Relaxed structures: Pnma MoO3(100) on Cc Cu2SiSe3(010)

6 cells of MoO3(100) on 2 of Cu2SiSe3(010), with [001] along [101]; the film is strained by −0.3% and −2.4% in the plane and +2.3% along its normal. The learned potential PET-MAD placed the film on the substrate, for up to three pairs of terminations. DFT then relaxed up to 6 Å on each side of the interface, with the rest of the substrate held and the rest of the film rigid, and the same atoms of each slab alone.

The strained slab of Pnma MoO3(100) alone (36 Mo and 108 O atoms), relaxed in r2SCAN+rVV10:
144
Lattice="-4.5452 6.3166 0 -8.761 -6.3166 0 0 0 33.6" pbc="T T F"
O -8.707 -4.023 6.717
O -5.787 -1.918 6.717
O -10.98 -0.866 6.717
O -2.866 0.187 6.717
O -8.059 1.24 6.717
O -5.139 3.346 6.717
Mo -8.615 -4.151 8.375
Mo -5.695 -2.046 8.375
Mo -10.888 -0.993 8.375
Mo -2.775 0.06 8.375
Mo -7.967 1.113 8.375
Mo -5.047 3.218 8.375
O -9.875 -2.401 8.604
O -6.955 -0.295 8.604
O -12.147 0.757 8.604
O -4.034 1.811 8.604
O -9.227 2.863 8.604
O -6.307 4.968 8.604
O -7.338 -2.844 8.957
O -4.418 -0.739 8.957
O -9.611 0.315 8.957
O -1.497 1.367 8.957
O -6.69 2.42 8.957
O -3.77 4.526 8.957
O -8.775 -3.934 10.799
O -5.855 -1.828 10.799
O -11.048 -0.775 10.799
O -2.934 0.278 10.799
O -8.127 1.331 10.799
O -5.207 3.436 10.799
O -6.238 -4.377 11.145
O -3.317 -2.272 11.145
O -8.51 -1.219 11.145
O -0.397 -0.166 11.145
O -5.59 0.887 11.145
O -2.67 2.992 11.145
Mo -7.5 -2.623 11.375
Mo -4.58 -0.517 11.375
Mo -9.773 0.536 11.375
Mo -1.659 1.588 11.375
Mo -6.852 2.641 11.375
Mo -3.932 4.747 11.375
O -7.407 -2.75 13.039
O -4.487 -0.645 13.039
O -9.68 0.408 13.039
O -1.567 1.461 13.039
O -6.76 2.514 13.039
O -3.839 4.619 13.039
O -7.731 -5.386 13.678
O -4.811 -3.28 13.678
O -10.004 -2.227 13.678
O -1.891 -1.174 13.678
O -7.083 -0.122 13.678
O -4.163 1.984 13.678
Mo -7.814 -5.251 15.344
Mo -4.893 -3.146 15.344
Mo -10.086 -2.093 15.344
Mo -1.973 -1.04 15.344
Mo -7.166 0.013 15.344
Mo -4.245 2.118 15.344
O -8.805 -3.831 15.573
O -5.885 -1.726 15.573
O -11.078 -0.673 15.573
O -2.965 0.38 15.573
O -8.158 1.433 15.573
O -5.237 3.538 15.573
O -8.435 -1.294 15.921
O -5.515 0.812 15.921
O -10.707 1.865 15.921
O -2.594 2.917 15.921
O -7.787 3.97 15.921
O -4.867 6.076 15.921
O -7.649 -5.464 17.753
O -4.729 -3.359 17.753
O -9.922 -2.306 17.753
O -1.809 -1.253 17.753
O -7.002 -0.2 17.753
O -4.081 1.905 17.753
O -7.277 -2.924 18.1
O -4.357 -0.819 18.1
O -9.55 0.234 18.1
O -1.437 1.287 18.1
O -6.63 2.34 18.1
O -3.709 4.445 18.1
Mo -8.273 -1.508 18.329
Mo -5.353 0.598 18.329
Mo -10.546 1.65 18.329
Mo -2.432 2.703 18.329
Mo -7.625 3.756 18.329
Mo -4.705 5.862 18.329
O -8.36 -1.375 19.996
O -5.439 0.731 19.996
O -10.632 1.784 19.996
O -2.519 2.837 19.996
O -7.712 3.889 19.996
O -4.791 5.995 19.996
O -8.681 -4.009 20.654
O -5.761 -1.904 20.654
O -10.954 -0.851 20.654
O -2.84 0.202 20.654
O -8.033 1.254 20.654
O -5.113 3.36 20.654
Mo -8.596 -4.135 22.319
Mo -5.676 -2.029 22.319
Mo -10.869 -0.976 22.319
Mo -2.756 0.077 22.319
Mo -7.949 1.129 22.319
Mo -5.028 3.235 22.319
O -9.861 -2.38 22.556
O -6.941 -0.274 22.556
O -12.134 0.778 22.556
O -4.02 1.831 22.556
O -9.213 2.884 22.556
O -6.293 4.989 22.556
O -7.322 -2.826 22.892
O -4.402 -0.72 22.892
O -9.595 0.333 22.892
O -1.481 1.385 22.892
O -6.674 2.438 22.892
O -3.754 4.544 22.892
O -8.752 -3.923 24.738
O -5.831 -1.817 24.738
O -11.024 -0.764 24.738
O -2.911 0.288 24.738
O -8.104 1.341 24.738
O -5.183 3.447 24.738
O -6.213 -4.367 25.099
O -3.293 -2.262 25.099
O -8.486 -1.209 25.099
O -0.373 -0.156 25.099
O -5.566 0.897 25.099
O -2.645 3.002 25.099
Mo -7.476 -2.616 25.327
Mo -4.555 -0.511 25.327
Mo -9.748 0.542 25.327
Mo -1.635 1.595 25.327
Mo -6.828 2.648 25.327
Mo -3.908 4.753 25.327
O -7.38 -2.747 26.984
O -4.46 -0.641 26.984
O -9.652 0.412 26.984
O -1.539 1.464 26.984
O -6.732 2.517 26.984
O -3.812 4.623 26.984
